Relaxed structures from a DFT study of an N vacancy near the interface of Si3N4 on the polar faces of GaN

They can include metastable forms and reference structures, such as a clean host or a free molecule. Learned potentials proposed many of the starting structures, and made any amorphous part.

A periodic cell (Ga75H21N145Si50, charge +1), relaxed in r2SCAN:
291
Lattice="11.4786 0 0 -0.4415 11.4701 0 -0.2932 -0.2245 23.9293" pbc="T T T"
H 7.279 10.265 0.045
N 10.175 1.201 0.439
N 0.057 6.604 0.539
N 9.209 4.38 0.679
N 4.301 11.107 0.748
N 1.698 0.408 0.817
N 7.017 1.941 0.773
N 3.871 2.667 0.783
N 0.792 3.53 0.815
N 6.165 4.964 0.788
N 3.084 5.756 0.846
N 2.186 8.838 0.825
N 10.556 9.613 0.782
N 8.325 7.337 0.929
N 5.284 8.061 0.915
N 7.442 10.384 1.032
Ga 8.756 2.479 1.256
Ga 9.256 10.95 1.335
Ga 0.42 1.652 1.358
Ga 5.712 3.142 1.4
Ga 2.619 4.055 1.432
Ga 10.983 4.844 1.411
Ga 4.77 6.242 1.431
Ga 1.81 7.006 1.366
Ga 10.157 7.818 1.352
Ga 0.858 10.164 1.389
Ga 6.55 0.258 1.453
Ga 3.373 0.892 1.454
Ga 7.88 5.542 1.474
Ga 3.935 9.338 1.477
Ga 7.021 8.594 1.578
N 0.369 1.726 3.329
N 8.81 2.491 3.265
N 10.987 4.815 3.329
N 1.71 7.076 3.345
N 10.122 7.833 3.309
N 9.237 10.925 3.305
N 6.544 0.186 3.397
N 3.483 0.938 3.397
N 5.668 3.244 3.357
N 2.59 3.985 3.381
N 7.895 5.536 3.387
N 4.828 6.303 3.39
N 3.924 9.36 3.396
N 0.829 10.112 3.357
N 7.018 8.599 3.475
Ga 1.693 0.438 3.992
Ga 10.106 1.226 3.995
Ga 7.025 1.985 3.964
Ga 3.915 2.723 4.025
Ga 0.824 3.495 3.989
Ga 9.231 4.253 3.984
Ga 6.118 5.015 4.019
Ga 3.037 5.789 3.98
Ga -0.036 6.587 4.012
Ga 8.369 7.322 4.026
Ga 2.137 8.851 4.016
Ga 10.547 9.633 3.981
Ga 7.469 10.417 4.012
Ga 5.239 8.075 4.057
Ga 4.354 11.149 4.054
N 7.016 1.983 5.93
N 0.819 3.504 5.945
N 9.225 4.268 5.933
N 3.028 5.798 5.942
N 10.537 9.642 5.938
N 1.695 0.453 5.96
N 10.101 1.22 5.956
N 3.91 2.739 5.973
N 6.124 5.026 5.959
N -0.058 6.577 5.957
N 8.352 7.339 5.961
N 5.232 8.093 5.989
N 2.138 8.871 5.964
N 7.462 10.412 5.96
N 4.35 11.157 5.995
Ga 6.566 0.205 6.6
Ga 3.453 0.963 6.62
Ga 0.387 1.728 6.624
Ga 8.771 2.488 6.589
Ga 5.681 3.24 6.592
Ga 2.584 4.018 6.598
Ga 10.989 4.784 6.589
Ga 7.893 5.548 6.563
Ga 4.791 6.296 6.594
Ga 1.719 7.082 6.589
Ga 10.112 7.873 6.603
Ga 7.011 8.621 6.576
Ga 3.9 9.369 6.611
Ga 0.817 10.147 6.621
Ga 9.224 10.908 6.611
N 8.761 2.499 8.541
N 5.67 3.24 8.543
N 10.993 4.793 8.541
N 7.882 5.569 8.5
N 4.789 6.293 8.542
N 1.717 7.094 8.531
N 6.998 8.631 8.519
N 6.549 0.198 8.561
N 3.448 0.971 8.576
N 0.391 1.73 8.598
N 2.578 4.022 8.556
N 10.11 7.908 8.552
N 3.892 9.363 8.551
N 0.819 10.154 8.594
N 9.217 10.913 8.572
Ga 9.205 4.305 9.128
Ga -0.054 6.605 9.138
Ga 8.335 7.359 9.12
Ga 5.235 8.088 9.134
Ga 10.088 1.231 9.198
Ga 6.994 1.981 9.191
Ga 3.899 2.756 9.21
Ga 0.832 3.518 9.238
Ga 6.13 5.023 9.151
Ga 3.013 5.806 9.19
Ga 2.133 8.863 9.221
Ga 7.445 10.401 9.186
Ga 4.321 11.146 9.174
Ga 1.71 0.448 9.284
Ga 10.547 9.684 9.282
N 8.337 7.39 11.038
N 10.061 1.252 11.141
N 9.19 4.351 11.054
N 6.136 4.999 11.103
N 2.998 5.816 11.136
N -0.067 6.647 11.059
N 5.241 8.063 11.072
N 4.276 11.106 11.115
N 6.988 1.967 11.163
N 3.893 2.77 11.17
N 0.817 3.536 11.237
N 2.138 8.845 11.182
N 7.427 10.404 11.157
N 1.723 0.442 11.278
N 10.552 9.754 11.32
Ga 10.952 4.879 11.65
Ga 6.476 0.16 11.722
Ga 8.769 2.574 11.7
Ga 7.863 5.637 11.712
Ga 4.791 6.269 11.688
Ga 10.083 7.91 11.732
Ga 6.992 8.601 11.703
Ga 3.924 9.294 11.742
Ga 5.667 3.235 11.769
Ga 1.668 7.061 11.813
Ga 3.498 0.981 11.85
Ga 0.347 1.722 11.856
Ga 2.592 4.065 11.902
Ga 9.122 11.009 11.864
Ga 0.922 10.117 12.01
H 0.208 1.519 13.395
H 3.852 1.167 13.457
N 6.082 -0.022 13.555
N 8.93 2.965 13.554
N 10.773 5.22 13.583
N 8.059 5.798 13.635
N 4.994 6.133 13.586
N 9.975 7.842 13.635
N 6.964 8.313 13.603
N 1.383 7.148 13.739
N 4.039 8.701 13.744
N 2.925 4.293 13.777
N 5.557 3.162 13.856
N 8.992 0.01 13.953
H -0.038 4.552 14
N 1.554 9.839 13.977
H 6.526 3.406 14.094
Si 9.129 4.591 14.077
H 4.244 9.645 14.111
Si 8.378 7.441 14.151
Si 5.474 7.636 14.19
Si 4.529 4.677 14.321
Si -0.239 6.855 14.258
H 0.414 2.658 14.436
Si 5.535 1.331 14.535
Si 2.367 8.354 14.475
H 9.294 10.984 14.494
Si 6.929 11.192 14.641
Si 8.797 1.729 14.713
N 0.522 3.398 15.136
Si 2.142 3.918 15.237
N 7.207 1.395 15.278
Si 0.869 10.607 15.271
N 1.489 0.814 15.555
N 9.181 4.34 15.744
N 10.642 10.648 15.691
N 3.338 2.757 15.831
N 4.616 0.468 15.911
N 10.057 1.84 15.924
N 5.67 7.684 15.909
N 8.439 7.884 15.869
N 4.666 4.881 16.049
N -0.415 6.802 16.011
N 6.567 10.218 15.988
Si 10.586 3.461 16.16
N 2.795 8.044 16.171
Si -0.148 0.806 16.302
Si 3 1.199 16.285
H 9.033 5.131 16.356
N 1.911 5.267 16.367
Si 7.012 8.615 16.454
Si 4.509 3.396 16.931
Si 9.781 7.593 16.893
Si 4.36 7.944 16.914
N 1.253 10.018 16.916
Si 5.198 10.876 16.93
H 6.411 2.116 16.973
Si 0.464 5.749 17.137
Si 3.407 5.435 17.155
Si -0.398 10.195 17.309
N 5.717 2.464 17.65
N 11.051 4.199 17.605
Si 2.472 9.141 17.597
N 4.202 9.59 17.579
H 6.795 6.051 17.829
N 10.258 8.919 17.948
N -0.184 0.303 18.029
N 2.642 1.371 17.957
N 9.385 6.433 18.079
N 4.048 6.701 18.104
N 3.474 4.043 18.165
N 7.008 8.775 18.186
N 6.674 0.112 18.289
H 2.056 0.646 18.346
N 0.589 6.736 18.576
H 8.701 2.13 18.715
Si 7.925 5.964 18.771
Si 2.626 2.793 18.92
Si 10.056 3.859 19.048
Si 7.245 10.359 18.955
Si 5.849 1.438 19.084
N 9.613 2.186 19.158
N 8.338 4.401 19.314
N 2.125 8.789 19.33
Si 10.327 0.662 19.445
Si 10.555 6.501 19.36
N 8.888 10.651 19.544
Si 10.085 9.285 19.649
Si 6.485 8.059 19.711
Si 4.234 6.144 19.789
N 1.196 2.982 19.906
Si 1.593 7.218 19.935
N 5.435 4.895 20.149
N 10.9 4.968 20.068
N 3.657 2.479 20.228
N 7.516 6.833 20.234
N 2.534 5.789 20.251
N 9.914 7.757 20.324
N 2.283 0.279 20.446
N 6.356 2.499 20.359
Si 7.113 4.051 20.439
N 4.901 7.707 20.361
N 6.456 9.707 20.378
Si 1.752 10.036 20.518
Si 3.962 0.824 20.568
Si 1.076 4.601 20.6
N -0.001 9.885 20.552
Si 4.874 3.417 20.785
Si 1.189 1.541 21.011
N 11.025 0.879 21.134
H -0.352 10.687 21.096
Si 4.777 9.216 21.163
Si 8.714 7.331 21.465
H 0.183 8.2 21.521
N 0.724 7.336 21.562
N 3.209 9.805 21.642
Si 7.264 10.054 21.937
N 8.349 0.241 22.167
N 7.386 4.281 22.17
N 4.223 0.922 22.314
N 0.773 4.784 22.309
N 8.208 8.712 22.285
N 4.561 3.643 22.446
N 9.563 5.998 22.361
Si 9.824 1.215 22.513
N 1.721 2.252 22.495
N 10.139 2.988 22.507
H 7.582 0.779 22.598
H 5.55 6.103 22.58
N 5.546 9.969 22.555
Si -0.144 6.203 22.656
Si 8.995 4.36 22.836
Si 4.095 10.849 22.938
Si 3.483 2.359 22.982
Si 0.411 3.295 23.026
Si 5.829 4.708 22.98
H 1.929 8.604 23.733
H 10.199 9.383 23.691
H 7.971 7.251 23.847
H 5.052 7.877 23.829

A periodic cell (Ga75H21N145Si50, charge +2, net moment 1 μB), relaxed in r2SCAN:
291
Lattice="11.4786 0 0 -0.4415 11.4701 0 -0.2932 -0.2245 23.9293" pbc="T T T"
H 7.265 10.269 0.055
N 10.168 1.198 0.444
N 0.047 6.591 0.529
N 9.189 4.377 0.692
N 6.117 4.939 0.746
N 1.692 0.4 0.83
N 7.004 1.928 0.769
N 3.859 2.666 0.81
N 0.775 3.526 0.83
N 3.067 5.746 0.838
N 2.175 8.83 0.84
N 10.547 9.605 0.786
N 4.292 11.09 0.812
N 8.305 7.327 0.919
N 5.27 8.048 0.923
N 7.433 10.377 1.041
Ga 8.741 2.472 1.272
Ga 10.142 7.808 1.349
Ga 9.249 10.941 1.344
Ga 0.412 1.645 1.374
Ga 5.705 3.13 1.419
Ga 10.965 4.841 1.425
Ga 4.747 6.231 1.436
Ga 1.795 6.996 1.374
Ga 0.847 10.155 1.407
Ga 6.551 0.253 1.487
Ga 3.356 0.883 1.497
Ga 2.598 4.058 1.457
Ga 7.841 5.532 1.46
Ga 3.919 9.31 1.517
Ga 7.007 8.585 1.586
N 0.359 1.722 3.339
N 8.796 2.486 3.271
N 10.973 4.812 3.337
N 1.698 7.07 3.349
N 10.109 7.828 3.306
N 9.227 10.922 3.31
N 6.536 0.183 3.418
N 3.471 0.935 3.424
N 5.658 3.239 3.365
N 2.577 3.983 3.395
N 7.872 5.531 3.373
N 4.814 6.297 3.391
N 3.912 9.351 3.424
N 0.818 10.108 3.37
N 7.006 8.595 3.479
Ga 1.678 0.433 4.013
Ga 10.095 1.223 4.005
Ga 7.016 1.983 3.984
Ga 3.904 2.723 4.043
Ga 0.809 3.492 4.003
Ga 9.213 4.253 3.986
Ga 6.104 5.012 4.029
Ga 3.024 5.787 3.996
Ga -0.049 6.585 4.02
Ga 8.357 7.315 4.025
Ga 2.122 8.844 4.034
Ga 10.534 9.627 3.989
Ga 7.462 10.41 4.025
Ga 5.231 8.066 4.072
Ga 4.344 11.144 4.075
N 7.006 1.984 5.942
N 9.213 4.27 5.933
N 10.528 9.642 5.943
N 1.685 0.453 5.974
N 10.092 1.221 5.963
N 3.901 2.74 5.986
N 0.808 3.505 5.954
N 6.113 5.027 5.965
N 3.018 5.8 5.952
N -0.068 6.578 5.962
N 8.344 7.338 5.96
N 5.224 8.092 5.999
N 2.127 8.871 5.976
N 7.454 10.411 5.968
N 4.341 11.157 6.01
Ga 6.559 0.205 6.61
Ga 3.444 0.963 6.633
Ga 0.377 1.73 6.634
Ga 8.763 2.491 6.597
Ga 5.672 3.242 6.604
Ga 2.573 4.02 6.607
Ga 10.978 4.786 6.594
Ga 7.884 5.55 6.569
Ga 4.782 6.296 6.605
Ga 1.707 7.082 6.598
Ga 10.101 7.873 6.608
Ga 7.004 8.62 6.582
Ga 3.891 9.368 6.621
Ga 0.806 10.147 6.633
Ga 9.216 10.908 6.619
N 8.754 2.506 8.548
N 10.985 4.8 8.545
N 7.876 5.577 8.503
N 4.783 6.3 8.55
N 1.708 7.099 8.538
N 6.994 8.635 8.523
N 6.544 0.202 8.57
N 3.441 0.976 8.589
N 0.384 1.735 8.607
N 5.663 3.245 8.553
N 2.57 4.027 8.563
N 10.102 7.913 8.557
N 3.885 9.368 8.559
N 0.812 10.16 8.605
N 9.212 10.918 8.577
Ga 9.197 4.312 9.132
Ga -0.062 6.611 9.143
Ga 8.329 7.365 9.128
Ga 5.232 8.097 9.138
Ga 10.08 1.236 9.201
Ga 6.989 1.986 9.197
Ga 3.892 2.764 9.213
Ga 0.823 3.525 9.241
Ga 6.125 5.031 9.154
Ga 3.005 5.813 9.192
Ga 2.127 8.867 9.226
Ga 7.441 10.404 9.188
Ga 4.316 11.151 9.177
Ga 1.702 0.454 9.291
Ga 10.54 9.687 9.287
N 8.333 7.401 11.048
N 10.056 1.261 11.144
N 9.182 4.364 11.057
N 6.133 5.013 11.104
N 2.995 5.825 11.136
N -0.072 6.657 11.066
N 5.242 8.082 11.076
N 4.274 11.115 11.123
N 6.982 1.974 11.171
N 3.888 2.781 11.178
N 0.81 3.546 11.239
N 2.135 8.851 11.187
N 7.426 10.411 11.157
N 1.721 0.453 11.297
N 10.548 9.762 11.326
Ga 10.944 4.889 11.649
Ga 6.48 0.163 11.723
Ga 8.765 2.586 11.696
Ga 7.858 5.649 11.719
Ga 4.789 6.289 11.676
Ga 10.078 7.92 11.742
Ga 6.991 8.614 11.712
Ga 3.92 9.302 11.747
Ga 3.502 0.993 11.827
Ga 5.667 3.252 11.766
Ga 1.665 7.067 11.813
Ga 0.338 1.736 11.86
Ga 2.581 4.078 11.897
Ga 9.119 11.017 11.861
Ga 0.917 10.12 12.009
H 0.183 1.546 13.398
H 3.944 1.211 13.476
N 8.932 2.982 13.549
N 6.079 -0.046 13.555
N 10.769 5.229 13.585
N 8.055 5.814 13.646
N 4.994 6.169 13.571
N 9.975 7.853 13.65
N 6.969 8.343 13.621
N 1.387 7.141 13.744
N 5.553 3.197 13.845
N 2.914 4.318 13.772
N 4.035 8.716 13.755
N 8.981 0.019 13.955
H -0.038 4.562 13.993
N 1.551 9.83 13.974
H 6.521 3.436 14.089
Si 9.125 4.606 14.078
H 4.23 9.664 14.114
Si 8.376 7.456 14.165
Si 5.475 7.663 14.194
Si 4.519 4.718 14.287
Si -0.236 6.86 14.258
H 0.421 2.679 14.42
Si 5.493 1.329 14.479
Si 2.367 8.348 14.478
H 9.286 10.992 14.489
Si 8.79 1.739 14.692
Si 6.918 11.206 14.651
N 0.532 3.403 15.139
N 7.192 1.416 15.246
Si 2.15 3.929 15.237
Si 0.849 10.596 15.255
N 1.472 0.808 15.504
N 9.185 4.351 15.747
N 10.623 10.648 15.68
N 3.356 2.756 15.807
N 4.607 0.485 15.905
N 10.045 1.849 15.919
N 5.669 7.715 15.918
N 8.435 7.899 15.892
N 4.647 4.928 16.01
N -0.398 6.804 16.014
N 6.567 10.269 16.039
Si 10.59 3.468 16.149
Si 2.985 1.192 16.229
N 2.786 8.032 16.186
Si -0.158 0.808 16.271
H 9.049 5.147 16.355
N 1.931 5.235 16.42
Si 7.008 8.648 16.47
H 6.584 2.233 16.746
Si 4.585 3.423 16.821
Si 9.797 7.599 16.891
Si 4.353 7.939 16.925
N 1.228 10.01 16.903
Si 5.149 10.896 16.937
Si 0.476 5.748 17.142
Si 3.432 5.404 17.187
Si -0.418 10.2 17.297
N 5.935 2.639 17.454
N 11.062 4.194 17.601
Si 2.453 9.146 17.587
N 4.178 9.593 17.584
H 6.84 6.057 17.8
N 2.58 1.298 17.884
N -0.191 0.307 18.014
N 10.242 8.93 17.95
N 9.432 6.437 18.082
N 4.073 6.679 18.124
H 1.879 0.651 18.218
N 3.603 3.967 18.162
N 6.972 8.828 18.206
N 6.509 0.176 18.371
H 8.881 2.139 18.425
N 0.614 6.737 18.578
Si 7.961 6 18.754
Si 5.994 1.746 18.907
Si 2.826 2.648 18.866
Si 10.079 3.875 19.043
Si 7.176 10.42 18.985
N 9.628 2.2 19.117
N 8.411 4.471 19.349
N 2.11 8.799 19.339
Si 10.317 0.674 19.427
Si 10.598 6.471 19.381
N 8.848 10.68 19.528
Si 10.036 9.278 19.639
Si 6.475 8.084 19.723
N 4.249 2.006 19.783
Si 4.269 6.134 19.812
Si 1.613 7.214 19.929
N 1.589 2.97 20.026
N 11.015 4.91 20.059
N 5.452 4.83 20.155
N 7.505 6.843 20.22
N 6.581 2.529 20.315
N 2.574 5.793 20.256
N 9.918 7.736 20.324
N 4.901 7.713 20.385
N 6.431 9.726 20.402
N 2.236 0.254 20.478
Si 7.182 4.134 20.462
Si 1.677 10.002 20.532
Si 1.214 4.595 20.617
N -0.065 9.89 20.557
Si 3.923 0.519 20.722
Si 5.012 3.261 20.728
Si 1.196 1.532 21.042
N 11.014 0.93 21.103
H -0.401 10.702 21.092
Si 4.746 9.246 21.159
N 0.732 7.318 21.547
Si 8.715 7.321 21.464
H 0.163 8.162 21.505
N 3.151 9.792 21.689
Si 7.249 10.05 21.959
N 8.34 0.233 22.19
N 7.363 4.329 22.194
N 4.513 3.526 22.334
N 0.816 4.762 22.315
N 9.573 5.977 22.341
N 8.197 8.704 22.273
N 4.171 0.876 22.387
Si 9.807 1.224 22.529
N 1.696 2.203 22.548
N 10.124 2.995 22.519
H 5.388 6.047 22.536
N 5.512 9.959 22.573
H 7.585 0.762 22.653
Si -0.13 6.177 22.65
Si 8.982 4.364 22.861
Si 5.758 4.678 22.939
Si 3.439 2.318 23.033
Si 0.4 3.291 23.045
Si 4.073 10.801 23.027
H 1.925 8.6 23.748
H 10.202 9.382 23.694
H 7.946 7.25 23.84
H 5.026 7.872 23.836

A periodic cell (Ga75H21N145Si50, charge +3), relaxed in r2SCAN:
291
Lattice="11.4786 0 0 -0.4415 11.4701 0 -0.2932 -0.2245 23.9293" pbc="T T T"
H 7.216 10.313 0.102
N 10.169 1.189 0.405
N 0.051 6.611 0.53
N 6.758 1.646 0.558
N 9.153 4.344 0.665
N 6.112 4.891 0.744
N 1.712 0.42 0.832
N 3.802 2.715 0.836
N 0.756 3.559 0.836
N 3.065 5.767 0.824
N 2.209 8.867 0.811
N 10.578 9.601 0.784
N 8.32 7.295 0.915
N 5.295 8.062 0.889
N 4.447 11.195 0.938
Ga 8.72 2.405 1.146
N 7.475 10.349 1.078
Ga 0.425 1.664 1.365
Ga 5.637 3.095 1.398
Ga 10.94 4.851 1.426
Ga 4.742 6.243 1.432
Ga 1.807 7.031 1.366
Ga 10.153 7.809 1.357
Ga 3.962 9.378 1.441
Ga 0.871 10.171 1.401
Ga 9.288 10.917 1.351
Ga 3.374 0.89 1.513
Ga 2.565 4.104 1.489
Ga 7.828 5.507 1.459
Ga 7.035 8.55 1.589
Ga 6.629 0.125 1.788
N 8.735 2.448 3.158
N 0.345 1.727 3.327
N 5.668 3.203 3.33
N 10.955 4.808 3.33
N 1.698 7.074 3.337
N 10.108 7.823 3.306
N 9.239 10.906 3.313
N 3.468 0.936 3.441
N 2.57 3.991 3.41
N 7.864 5.516 3.364
N 4.814 6.293 3.379
N 3.927 9.359 3.378
N 0.828 10.11 3.36
N 7.016 8.581 3.48
N 6.577 0.169 3.614
Ga 1.669 0.435 4.018
Ga 10.081 1.215 3.981
Ga 0.799 3.492 4.008
Ga 9.196 4.229 3.952
Ga 6.096 5.001 4.017
Ga 3.021 5.796 4.004
Ga -0.048 6.582 4.018
Ga 8.362 7.295 4.032
Ga 2.139 8.848 4.018
Ga 10.556 9.616 3.995
Ga 7.016 1.999 4.053
Ga 3.894 2.72 4.051
Ga 5.229 8.069 4.063
Ga 7.516 10.358 4.104
Ga 4.315 11.127 4.116
N 10.08 1.216 5.939
N 9.208 4.245 5.9
N 6.107 5.012 5.948
N 3.018 5.796 5.95
N 10.534 9.633 5.942
N 1.679 0.449 5.973
N 7.006 1.988 5.977
N 3.902 2.736 5.985
N 0.805 3.498 5.95
N -0.068 6.569 5.954
N 8.345 7.32 5.959
N 5.225 8.085 5.989
N 2.134 8.865 5.962
N 7.469 10.385 6.018
N 4.333 11.147 6.036
Ga 6.559 0.191 6.625
Ga 3.436 0.961 6.646
Ga 0.369 1.723 6.632
Ga 8.768 2.483 6.615
Ga 5.663 3.241 6.627
Ga 2.57 4.016 6.61
Ga 10.971 4.777 6.584
Ga 7.881 5.529 6.56
Ga 4.781 6.289 6.604
Ga 1.707 7.078 6.597
Ga 10.102 7.863 6.61
Ga 7.003 8.592 6.603
Ga 3.891 9.352 6.634
Ga 0.813 10.138 6.635
Ga 9.232 10.901 6.636
N 10.98 4.788 8.532
N 7.873 5.56 8.491
N 4.783 6.287 8.544
N 1.708 7.087 8.532
N 6.992 8.618 8.533
N 6.542 0.191 8.575
N 3.438 0.97 8.595
N 0.38 1.725 8.6
N 8.754 2.493 8.554
N 5.658 3.236 8.564
N 2.568 4.017 8.56
N 10.102 7.902 8.552
N 3.887 9.354 8.564
N 0.814 10.149 8.601
N 9.216 10.91 8.584
Ga 9.196 4.302 9.131
Ga -0.064 6.599 9.137
Ga 8.33 7.348 9.128
Ga 5.23 8.08 9.147
Ga 10.082 1.227 9.212
Ga 6.984 1.974 9.205
Ga 3.886 2.756 9.229
Ga 0.821 3.516 9.239
Ga 6.124 5.021 9.16
Ga 3.005 5.801 9.194
Ga 2.127 8.854 9.225
Ga 7.441 10.392 9.191
Ga 4.313 11.14 9.183
Ga 1.698 0.445 9.294
Ga 10.542 9.675 9.29
N 9.18 4.352 11.05
N 8.335 7.388 11.044
N 10.055 1.251 11.149
N 6.131 5.001 11.106
N 2.996 5.809 11.137
N -0.075 6.642 11.057
N 5.241 8.063 11.079
N 4.27 11.103 11.125
N 6.976 1.961 11.173
N 3.884 2.772 11.19
N 0.812 3.537 11.235
N 2.136 8.835 11.177
N 7.424 10.4 11.155
N 1.717 0.443 11.296
N 10.547 9.749 11.322
Ga 10.942 4.874 11.642
Ga 6.476 0.148 11.727
Ga 8.759 2.575 11.69
Ga 7.857 5.637 11.714
Ga 4.787 6.272 11.684
Ga 10.08 7.906 11.737
Ga 6.992 8.601 11.706
Ga 3.92 9.288 11.742
Ga 3.498 0.98 11.836
Ga 5.665 3.241 11.776
Ga 1.662 7.052 11.8
Ga 0.337 1.729 11.862
Ga 2.58 4.069 11.915
Ga 9.115 11.005 11.863
Ga 0.918 10.106 11.994
H 0.185 1.563 13.402
H 3.94 1.198 13.481
N 8.908 2.977 13.537
N 6.072 -0.063 13.56
N 10.766 5.207 13.575
N 8.052 5.806 13.637
N 4.996 6.149 13.58
N 9.981 7.835 13.646
N 6.972 8.335 13.614
N 1.386 7.12 13.729
N 4.043 8.698 13.742
N 2.914 4.31 13.798
N 8.973 0.01 13.94
N 5.552 3.185 13.857
N 1.569 9.815 13.941
H -0.041 4.545 13.987
H 6.522 3.423 14.095
Si 9.116 4.594 14.069
H 4.234 9.648 14.1
Si -0.234 6.833 14.245
Si 8.377 7.444 14.153
Si 5.483 7.647 14.186
Si 4.522 4.705 14.311
H 0.427 2.711 14.422
Si 2.376 8.323 14.449
Si 5.498 1.318 14.484
H 9.286 10.992 14.473
Si 6.919 11.191 14.649
Si 8.778 1.731 14.676
N 7.189 1.401 15.246
N 0.536 3.41 15.166
Si 0.869 10.608 15.202
Si 2.161 3.922 15.269
N 1.499 0.818 15.476
N 10.638 10.67 15.62
N 9.17 4.345 15.74
N 3.369 2.747 15.831
N 4.613 0.477 15.912
N 10.046 1.847 15.873
N 5.684 7.691 15.91
N 8.438 7.881 15.878
N 4.659 4.912 16.044
N -0.394 6.76 16.002
N 6.582 10.258 16.049
Si 10.568 3.46 16.147
Si -0.142 0.83 16.201
Si 2.998 1.182 16.239
N 2.798 7.98 16.151
H 9.018 5.14 16.344
N 1.957 5.202 16.485
Si 7.014 8.629 16.463
H 6.611 2.204 16.775
Si 4.605 3.398 16.839
N 1.238 10.012 16.838
Si 9.805 7.577 16.859
Si 4.368 7.909 16.912
Si 5.146 10.874 16.929
Si 0.477 5.717 17.146
Si -0.408 10.216 17.231
Si 3.462 5.371 17.254
N 5.949 2.61 17.473
Si 2.455 9.11 17.484
N 4.174 9.566 17.527
N 11.045 4.171 17.604
H 6.813 6.073 17.845
N 2.579 1.258 17.904
N 10.258 8.932 17.874
N -0.164 0.346 17.956
H 1.743 0.73 18.139
N 9.416 6.449 18.081
N 3.65 3.915 18.215
N 4.114 6.678 18.156
N 6.977 8.811 18.207
N 6.489 0.142 18.4
N 0.587 6.707 18.57
Si 7.956 6.017 18.77
Si 5.993 1.718 18.919
Si 2.842 2.6 18.899
Si 7.215 10.413 18.936
Si 10.058 3.879 19.022
N 9.603 2.212 19.124
N 2.046 8.763 19.182
Si 10.333 0.684 19.366
N 8.397 4.489 19.378
Si 10.578 6.477 19.375
N 8.883 10.691 19.445
Si 10.063 9.293 19.544
H 8.692 2.221 19.577
Si 6.492 8.096 19.745
N 4.271 1.894 19.848
Si 4.27 6.223 19.871
Si 1.583 7.247 19.887
N 1.594 3.021 20.028
N 10.987 4.924 20.062
N 5.435 4.854 20.195
Si 1.736 10.153 20.173
N 6.589 2.546 20.326
N 2.568 5.849 20.253
N 7.52 6.861 20.255
N 9.93 7.786 20.303
N 0.005 9.963 20.331
N 6.552 9.742 20.411
N 2.14 0.379 20.549
Si 7.143 4.197 20.468
N 4.923 7.815 20.473
Si 1.203 4.646 20.599
Si 4.993 3.256 20.734
N 3.516 10.323 20.694
Si 3.78 0.524 20.933
H -0.322 10.709 20.957
N 11.005 0.952 21.104
Si 1.129 1.629 21.058
Si 4.913 9.49 21.1
N 0.743 7.394 21.542
Si 8.743 7.391 21.468
H 0.194 8.249 21.489
H 7.649 0.979 21.832
Si 7.37 10.158 21.945
N 8.423 0.345 22.046
N 7.352 4.35 22.199
N 4.486 3.578 22.338
N 0.816 4.827 22.307
N 9.573 6.03 22.344
N 8.27 8.791 22.302
N 4.174 0.978 22.509
Si 9.859 1.276 22.483
N 10.135 3.046 22.508
N 5.642 10.349 22.527
N 1.663 2.279 22.563
H 5.403 6.096 22.582
Si -0.123 6.238 22.644
Si 8.978 4.407 22.839
Si 5.746 4.708 22.934
Si 3.368 2.424 23.064
Si 0.387 3.371 23.053
Si 5.35 0.175 23.457
H 1.916 8.631 23.718
H 10.216 9.374 23.693
H 7.967 7.21 23.837
H 5.063 7.842 23.801
